Relaxed surfaces of Cu3RuO6 (R-3)

Miller indices refer to the conventional cell with roughly a = 8.8 Å, c = 9.3 Å. A slab's termination, or an adsorbate's site, needn't be the most stable one. Unless it was free, the lattice is the bulk crystal's, which may come from another functional.

A (12-32) slab (18 Cu, 36 O and 6 Ru atoms, net moment 1.1 μB), relaxed in RPBE with the first 20 atoms held:
60
Lattice="8.1141 0 0 -0.8473 10.7344 0 0 0 21.397" pbc="T T F"
Cu 3.409 2.351 9.715
Cu 1.213 7.194 9.691
O 2.669 5.222 10.181
O 2.488 10.499 10.165
O 7.606 3.065 10.335
Cu 1.041 4.201 10.645
O 7.196 8.434 10.593
O 0.471 0.331 10.73
Ru 6.843 1.273 10.699
O 5.101 2.215 10.667
O 0.134 5.942 10.72
Ru 6.42 6.64 10.699
O 4.591 7.339 10.677
O 5.643 4.846 10.804
Cu 3.684 9.079 10.752
O 5.233 10.216 11.062
O 2.237 2.781 11.232
O 2.056 8.058 11.216
Cu 2.163 0.195 11.682
Cu 3.512 6.087 11.706
O 3.428 9.683 7.23
O 1.512 5.404 7.307
O 7.317 3.585 7.664
O 1.454 0.464 7.848
Cu -0.293 5.413 7.806
O 6.035 9.325 7.765
Cu 5.633 0.068 7.85
O 3.738 6.605 7.939
Cu 5.153 7.713 7.918
Cu 0.485 2.208 8.059
O 4.479 4.055 8.119
O 4.084 1.183 8.178
Ru 2.961 4.998 8.329
Ru 2.059 10.299 8.326
O 1.394 8.585 8.463
O 2.072 3.153 8.594
O 7.051 0.986 8.71
O 6.556 6.568 8.706
Cu 6.181 3.879 9.178
Cu 7.019 9.872 9.289
Cu 5.82 3.409 12.108
Cu 6.658 9.402 12.219
O 6.635 1.56 12.687
O 6.283 6.713 12.691
O 2.653 10.127 12.803
O 3.331 4.696 12.934
Ru 2.666 2.981 13.071
Ru 1.764 8.282 13.068
O 1.488 1.363 13.219
Cu 5.087 0.338 13.338
O 0.246 9.225 13.278
O 4.118 2.082 13.549
Cu -0.061 2.478 13.547
Cu -0.428 5.567 13.479
O 0.987 6.676 13.458
O 6.804 3.955 13.632
Cu 5.018 7.868 13.591
O 5.522 9.696 13.733
O 3.213 7.877 14.09
O 1.297 3.597 14.167

A (12-32) slab (18 Cu, 36 O and 6 Ru atoms, net moment 0.7 μB), relaxed in RPBE with the first 35 atoms held:
60
Lattice="8.1141 0 0 -0.8473 10.7344 0 0 0 21.397" pbc="T T F"
O 3.428 9.683 5.98
O 1.512 5.404 6.057
O 7.317 3.585 6.414
O 6.035 9.325 6.515
Cu 5.633 0.068 6.6
O 1.454 0.464 6.598
Cu -0.293 5.413 6.556
O 3.738 6.605 6.689
Cu 5.153 7.713 6.668
Cu 0.485 2.208 6.809
O 4.084 1.183 6.928
O 4.479 4.055 6.869
Ru 2.961 4.998 7.079
Ru 2.059 10.299 7.076
O 1.394 8.585 7.213
O 2.072 3.153 7.344
O 7.051 0.986 7.46
O 6.556 6.568 7.456
Cu 6.181 3.879 7.928
Cu 7.019 9.872 8.039
Cu 1.213 7.194 8.441
Cu 3.409 2.351 8.465
O 2.669 5.222 8.931
O 2.488 10.499 8.915
O 7.606 3.065 9.085
O 7.196 8.434 9.343
Ru 6.843 1.273 9.449
O 5.101 2.215 9.417
Cu 1.041 4.201 9.395
Ru 6.42 6.64 9.449
O 4.591 7.339 9.427
O 0.471 0.331 9.48
O 0.134 5.942 9.47
Cu 3.684 9.079 9.502
O 5.643 4.846 9.554
O 5.206 10.269 9.791
O 2.324 2.82 10.088
Cu 3.829 5.865 10.388
O 2.239 7.819 10.378
Cu 1.823 0.187 10.834
Cu 5.805 3.395 10.843
Cu 6.565 9.356 10.934
O 6.603 1.597 11.466
O 6.287 6.719 11.471
O 3.392 4.728 11.762
O 0.208 9.307 11.816
Ru 2.665 3.065 11.916
O 2.502 10.178 11.872
Cu 5.03 0.353 12.141
Ru 1.786 8.301 12.056
O 1.363 1.577 12.186
Cu -0.159 2.653 12.317
Cu -0.414 5.626 12.326
O 4.035 2.066 12.437
O 6.694 4.041 12.377
Cu 5.036 7.853 12.41
O 5.471 9.702 12.448
O 0.818 6.913 12.721
O 1.134 3.914 12.757
O 3.277 7.843 12.995

A (12-32) slab with O added as an adsorbate (18 Cu, 37 O and 6 Ru atoms, net moment 0.6 μB), relaxed in RPBE with the first 35 atoms held:
61
Lattice="8.1141 0 0 -0.8473 10.7344 0 0 0 21.397" pbc="T T F"
O 3.428 9.683 5.98
O 1.512 5.404 6.057
O 7.317 3.585 6.414
O 6.035 9.325 6.515
Cu 5.633 0.068 6.6
O 1.454 0.464 6.598
Cu -0.293 5.413 6.556
O 3.738 6.605 6.689
Cu 5.153 7.713 6.668
Cu 0.485 2.208 6.809
O 4.084 1.183 6.928
O 4.479 4.055 6.869
Ru 2.961 4.998 7.079
Ru 2.059 10.299 7.076
O 1.394 8.585 7.213
O 2.072 3.153 7.344
O 7.051 0.986 7.46
O 6.556 6.568 7.456
Cu 6.181 3.879 7.928
Cu 7.019 9.872 8.039
Cu 1.213 7.194 8.441
Cu 3.409 2.351 8.465
O 2.669 5.222 8.931
O 2.488 10.499 8.915
O 7.606 3.065 9.085
O 7.196 8.434 9.343
Ru 6.843 1.273 9.449
O 5.101 2.215 9.417
Cu 1.041 4.201 9.395
Ru 6.42 6.64 9.449
O 4.591 7.339 9.427
O 0.471 0.331 9.48
O 0.134 5.942 9.47
Cu 3.684 9.079 9.502
O 5.643 4.846 9.554
O 5.195 10.235 9.744
O 2.208 7.909 9.922
O 2.271 2.812 10.064
Cu 1.195 10.607 10.512
Cu 3.015 6.356 10.737
Cu 5.388 3.523 10.916
Cu 6.595 9.419 10.946
O 6.851 1.427 11.425
O 6.357 6.744 11.457
Ru 2.632 3.169 11.828
O 3.422 4.819 11.803
O 0.257 9.523 11.82
O 2.605 10.174 11.813
Cu 5.14 0.449 12.042
O 4.307 2.283 12.081
O 6.652 4.093 12.215
Cu -0.374 5.64 12.183
Cu -0.153 2.737 12.285
Cu 5.072 7.885 12.269
O 3.245 7.632 12.499
O 5.467 9.718 12.471
O 1.547 1.896 12.596
O 0.964 4.213 12.557
O 0.761 7.058 12.676
Ru 1.682 8.635 12.719
O 1.631 9.134 14.328

A (12-32) slab (18 Cu, 36 O and 6 Ru atoms, net moment 1.6 μB), relaxed in RPBE with the first 35 atoms held:
60
Lattice="8.1141 0 0 -0.8473 10.7344 0 0 0 21.397" pbc="T T F"
O 3.428 9.683 5.98
O 1.512 5.404 6.057
O 7.317 3.585 6.414
O 6.035 9.325 6.515
Cu 5.633 0.068 6.6
O 1.454 0.464 6.598
Cu -0.293 5.413 6.556
O 3.738 6.605 6.689
Cu 5.153 7.713 6.668
Cu 0.485 2.208 6.809
O 4.084 1.183 6.928
O 4.479 4.055 6.869
Ru 2.961 4.998 7.079
Ru 2.059 10.299 7.076
O 1.394 8.585 7.213
O 2.072 3.153 7.344
O 7.051 0.986 7.46
O 6.556 6.568 7.456
Cu 6.181 3.879 7.928
Cu 7.019 9.872 8.039
Cu 1.213 7.194 8.441
Cu 3.409 2.351 8.465
O 2.669 5.222 8.931
O 2.488 10.499 8.915
O 7.606 3.065 9.085
O 7.196 8.434 9.343
Ru 6.843 1.273 9.449
O 5.101 2.215 9.417
Cu 1.041 4.201 9.395
Ru 6.42 6.64 9.449
O 4.591 7.339 9.427
O 0.471 0.331 9.48
O 0.134 5.942 9.47
Cu 3.684 9.079 9.502
O 5.643 4.846 9.554
O 5.226 10.253 9.718
O 2.287 2.835 10.081
Cu 3.632 6.066 10.5
O 2.279 7.783 10.482
Cu 2.003 0 10.576
Cu 5.431 3.459 10.913
Cu 6.595 9.395 10.94
O 6.824 1.427 11.428
O 6.313 6.744 11.485
O 0.275 9.48 11.811
O 2.593 10.254 11.763
Ru 2.617 3.167 11.863
O 3.333 4.842 11.882
Cu 5.116 0.444 12.012
O 4.29 2.295 12.093
Cu -0.397 5.619 12.218
Ru 1.787 8.358 12.153
Cu -0.194 2.739 12.301
O 6.591 4.073 12.27
Cu 5.039 7.867 12.41
O 5.451 9.724 12.416
O 1.504 1.876 12.558
O 0.923 4.203 12.595
O 0.698 7.056 12.764
O 3.276 7.979 13.082

A (12-32) slab with Cl added as an adsorbate (1 Cl, 18 Cu, 36 O and 6 Ru atoms, net moment 2.4 μB), relaxed in RPBE with the first 35 atoms held:
61
Lattice="8.1141 0 0 -0.8473 10.7344 0 0 0 21.397" pbc="T T F"
O 3.428 9.683 5.98
O 1.512 5.404 6.057
O 7.317 3.585 6.414
O 6.035 9.325 6.515
Cu 5.633 0.068 6.6
O 1.454 0.464 6.598
Cu -0.293 5.413 6.556
O 3.738 6.605 6.689
Cu 5.153 7.713 6.668
Cu 0.485 2.208 6.809
O 4.084 1.183 6.928
O 4.479 4.055 6.869
Ru 2.961 4.998 7.079
Ru 2.059 10.299 7.076
O 1.394 8.585 7.213
O 2.072 3.153 7.344
O 7.051 0.986 7.46
O 6.556 6.568 7.456
Cu 6.181 3.879 7.928
Cu 7.019 9.872 8.039
Cu 1.213 7.194 8.441
Cu 3.409 2.351 8.465
O 2.669 5.222 8.931
O 2.488 10.499 8.915
O 7.606 3.065 9.085
O 7.196 8.434 9.343
Ru 6.843 1.273 9.449
O 5.101 2.215 9.417
Cu 1.041 4.201 9.395
Ru 6.42 6.64 9.449
O 4.591 7.339 9.427
O 0.471 0.331 9.48
O 0.134 5.942 9.47
Cu 3.684 9.079 9.502
O 5.643 4.846 9.554
O 5.201 10.297 9.863
O 2.331 2.83 10.092
Cu 3.752 5.937 10.441
Cu 1.78 0.131 10.834
Cu 5.841 3.416 10.839
O 2.467 7.691 10.81
Cu 6.338 9.082 11.002
O 6.459 6.97 11.301
O 6.593 1.664 11.469
O 3.383 4.735 11.792
O 2.477 10.214 11.799
Ru 2.637 3.064 11.922
O 0.224 9.263 11.928
Cu 4.96 0.385 12.118
O 1.341 1.535 12.142
Ru 1.72 8.303 12.328
O 4.033 2.101 12.427
Cu -0.141 2.675 12.351
O 6.717 4.101 12.37
O 5.335 9.698 12.492
Cu 7.328 5.872 12.674
O 1.253 3.771 12.939
O 0.818 6.852 12.875
Cu 4.825 8.311 13.619
O 2.93 8.364 13.63
Cl 5.99 6.736 14.59

A (12-32) slab (18 Cu, 36 O and 6 Ru atoms, net moment 1.3 μB), relaxed in RPBE with the first 35 atoms held:
60
Lattice="8.1141 0 0 -0.8473 10.7344 0 0 0 21.397" pbc="T T F"
O 3.428 9.683 5.98
O 1.512 5.404 6.057
O 7.317 3.585 6.414
O 6.035 9.325 6.515
Cu 5.633 0.068 6.6
O 1.454 0.464 6.598
Cu -0.293 5.413 6.556
O 3.738 6.605 6.689
Cu 5.153 7.713 6.668
Cu 0.485 2.208 6.809
O 4.084 1.183 6.928
O 4.479 4.055 6.869
Ru 2.961 4.998 7.079
Ru 2.059 10.299 7.076
O 1.394 8.585 7.213
O 2.072 3.153 7.344
O 7.051 0.986 7.46
O 6.556 6.568 7.456
Cu 6.181 3.879 7.928
Cu 7.019 9.872 8.039
Cu 1.213 7.194 8.441
Cu 3.409 2.351 8.465
O 2.669 5.222 8.931
O 2.488 10.499 8.915
O 7.606 3.065 9.085
O 7.196 8.434 9.343
Ru 6.843 1.273 9.449
O 5.101 2.215 9.417
Cu 1.041 4.201 9.395
Ru 6.42 6.64 9.449
O 4.591 7.339 9.427
O 0.471 0.331 9.48
O 0.134 5.942 9.47
Cu 3.684 9.079 9.502
O 5.643 4.846 9.554
O 5.207 10.27 9.851
O 2.337 2.849 10.089
Cu 3.732 5.967 10.447
Cu 1.849 0.198 10.794
Cu 5.811 3.421 10.831
O 2.47 7.751 10.846
Cu 6.42 9.165 11.015
O 6.443 6.835 11.323
O 6.59 1.656 11.453
O 3.31 4.808 11.805
O 2.527 10.275 11.788
Ru 2.62 3.114 11.921
O 0.197 9.294 11.885
Cu 5.027 0.511 12.058
O 1.367 1.556 12.145
Cu -0.157 2.651 12.344
Cu 7.621 5.688 12.35
Ru 1.665 8.349 12.332
O 4.049 2.193 12.409
O 6.691 4.082 12.367
O 5.517 9.85 12.544
O 1.172 3.828 12.897
O 0.815 6.83 12.852
Cu 4.209 8.954 13.376
O 2.545 8.516 13.917

A (12-32) slab with N added as an adsorbate (18 Cu, 1 N, 36 O and 6 Ru atoms, net moment 1.5 μB), relaxed in RPBE with the first 35 atoms held:
61
Lattice="8.1141 0 0 -0.8473 10.7344 0 0 0 21.397" pbc="T T F"
O 3.428 9.683 5.98
O 1.512 5.404 6.057
O 7.317 3.585 6.414
O 6.035 9.325 6.515
Cu 5.633 0.068 6.6
O 1.454 0.464 6.598
Cu -0.293 5.413 6.556
O 3.738 6.605 6.689
Cu 5.153 7.713 6.668
Cu 0.485 2.208 6.809
O 4.084 1.183 6.928
O 4.479 4.055 6.869
Ru 2.961 4.998 7.079
Ru 2.059 10.299 7.076
O 1.394 8.585 7.213
O 2.072 3.153 7.344
O 7.051 0.986 7.46
O 6.556 6.568 7.456
Cu 6.181 3.879 7.928
Cu 7.019 9.872 8.039
Cu 1.213 7.194 8.441
Cu 3.409 2.351 8.465
O 2.669 5.222 8.931
O 2.488 10.499 8.915
O 7.606 3.065 9.085
O 7.196 8.434 9.343
Ru 6.843 1.273 9.449
O 5.101 2.215 9.417
Cu 1.041 4.201 9.395
Ru 6.42 6.64 9.449
O 4.591 7.339 9.427
O 0.471 0.331 9.48
O 0.134 5.942 9.47
Cu 3.684 9.079 9.502
O 5.643 4.846 9.554
O 5.219 10.261 9.757
O 2.215 2.649 9.941
Cu 3.584 6.128 10.533
O 2.277 7.961 10.45
Cu 1.745 0.91 10.839
Cu 5.366 3.548 10.945
Cu 6.714 9.513 10.94
O 6.897 1.514 11.425
O 6.343 6.822 11.463
O 0.391 9.845 11.675
O 3.519 4.983 11.989
Cu 5.24 0.559 12.147
Ru 1.874 8.659 12.09
O 2.703 10.39 12.085
O 4.378 2.399 12.155
Cu -0.108 2.893 12.206
O 6.672 4.19 12.178
Cu -0.326 5.816 12.236
Cu 5.074 7.95 12.371
O 5.542 9.794 12.418
O 1.543 1.968 12.482
O 0.973 4.347 12.609
O 0.68 7.423 12.692
Ru 2.821 3.444 12.774
O 3.312 7.982 12.99
N 3.084 3.507 14.376

A (12-32) slab with N added as an adsorbate (18 Cu, 1 N, 36 O and 6 Ru atoms, net moment 2.3 μB), relaxed in RPBE with the first 35 atoms held:
61
Lattice="8.1141 0 0 -0.8473 10.7344 0 0 0 21.397" pbc="T T F"
O 3.428 9.683 5.98
O 1.512 5.404 6.057
O 7.317 3.585 6.414
O 6.035 9.325 6.515
Cu 5.633 0.068 6.6
O 1.454 0.464 6.598
Cu -0.293 5.413 6.556
O 3.738 6.605 6.689
Cu 5.153 7.713 6.668
Cu 0.485 2.208 6.809
O 4.084 1.183 6.928
O 4.479 4.055 6.869
Ru 2.961 4.998 7.079
Ru 2.059 10.299 7.076
O 1.394 8.585 7.213
O 2.072 3.153 7.344
O 7.051 0.986 7.46
O 6.556 6.568 7.456
Cu 6.181 3.879 7.928
Cu 7.019 9.872 8.039
Cu 1.213 7.194 8.441
Cu 3.409 2.351 8.465
O 2.669 5.222 8.931
O 2.488 10.499 8.915
O 7.606 3.065 9.085
O 7.196 8.434 9.343
Ru 6.843 1.273 9.449
O 5.101 2.215 9.417
Cu 1.041 4.201 9.395
Ru 6.42 6.64 9.449
O 4.591 7.339 9.427
O 0.471 0.331 9.48
O 0.134 5.942 9.47
Cu 3.684 9.079 9.502
O 5.643 4.846 9.554
O 5.213 10.257 9.529
O 2.262 2.848 10.057
Cu 3.661 6.034 10.465
O 2.422 8.094 10.668
Cu 6.095 9.078 10.827
Cu 1.693 0.273 10.938
Cu 5.37 3.503 10.923
O 6.753 1.305 11.441
O 6.501 6.848 11.507
O 3.196 4.912 11.833
Ru 2.498 3.214 11.863
Cu 4.968 0.649 11.991
O 4.198 2.426 12.121
O 4.759 9.552 12.138
O 1.341 1.664 12.271
Cu 7.818 2.629 12.266
O 6.522 4.001 12.332
O 2.375 10.525 12.258
Cu 7.662 5.511 12.367
Ru 2.74 8.718 12.363
O 0.881 4.016 12.707
Cu 5.115 7.336 12.655
N 0.889 8.073 12.953
O 0.874 6.796 13.058
O -0.1 8.768 13.164
O 3.596 7.739 13.612

A (12-32) slab (18 Cu, 36 O and 6 Ru atoms, net moment 1.1 μB), relaxed in RPBE with the first 35 atoms held:
60
Lattice="8.1141 0 0 -0.8473 10.7344 0 0 0 21.397" pbc="T T F"
O 3.428 9.683 5.98
O 1.512 5.404 6.057
O 7.317 3.585 6.414
O 6.035 9.325 6.515
Cu 5.633 0.068 6.6
O 1.454 0.464 6.598
Cu -0.293 5.413 6.556
O 3.738 6.605 6.689
Cu 5.153 7.713 6.668
Cu 0.485 2.208 6.809
O 4.084 1.183 6.928
O 4.479 4.055 6.869
Ru 2.961 4.998 7.079
Ru 2.059 10.299 7.076
O 1.394 8.585 7.213
O 2.072 3.153 7.344
O 7.051 0.986 7.46
O 6.556 6.568 7.456
Cu 6.181 3.879 7.928
Cu 7.019 9.872 8.039
Cu 1.213 7.194 8.441
Cu 3.409 2.351 8.465
O 2.669 5.222 8.931
O 2.488 10.499 8.915
O 7.606 3.065 9.085
O 7.196 8.434 9.343
Ru 6.843 1.273 9.449
O 5.101 2.215 9.417
Cu 1.041 4.201 9.395
Ru 6.42 6.64 9.449
O 4.591 7.339 9.427
O 0.471 0.331 9.48
O 0.134 5.942 9.47
Cu 3.684 9.079 9.502
O 5.643 4.846 9.554
O 5.223 10.246 9.713
O 2.298 2.842 10.044
Cu 3.723 5.983 10.435
O 2.271 7.809 10.419
Cu 1.835 0.197 10.842
Cu 5.492 3.431 10.932
Cu 6.566 9.353 10.926
O 6.762 1.397 11.429
O 6.327 6.706 11.481
Ru 2.625 3.133 11.849
O 3.327 4.825 11.802
O 0.228 9.337 11.84
O 2.522 10.239 11.858
Cu 5.068 0.387 12.032
O 4.233 2.258 12.133
Ru 1.777 8.31 12.098
O 1.438 1.648 12.228
Cu -0.189 2.641 12.247
O 6.63 4.001 12.328
Cu -0.376 5.547 12.253
Cu 5.036 7.812 12.401
O 5.431 9.674 12.406
O 0.999 4.025 12.638
O 0.797 6.917 12.715
O 3.271 7.923 13.035
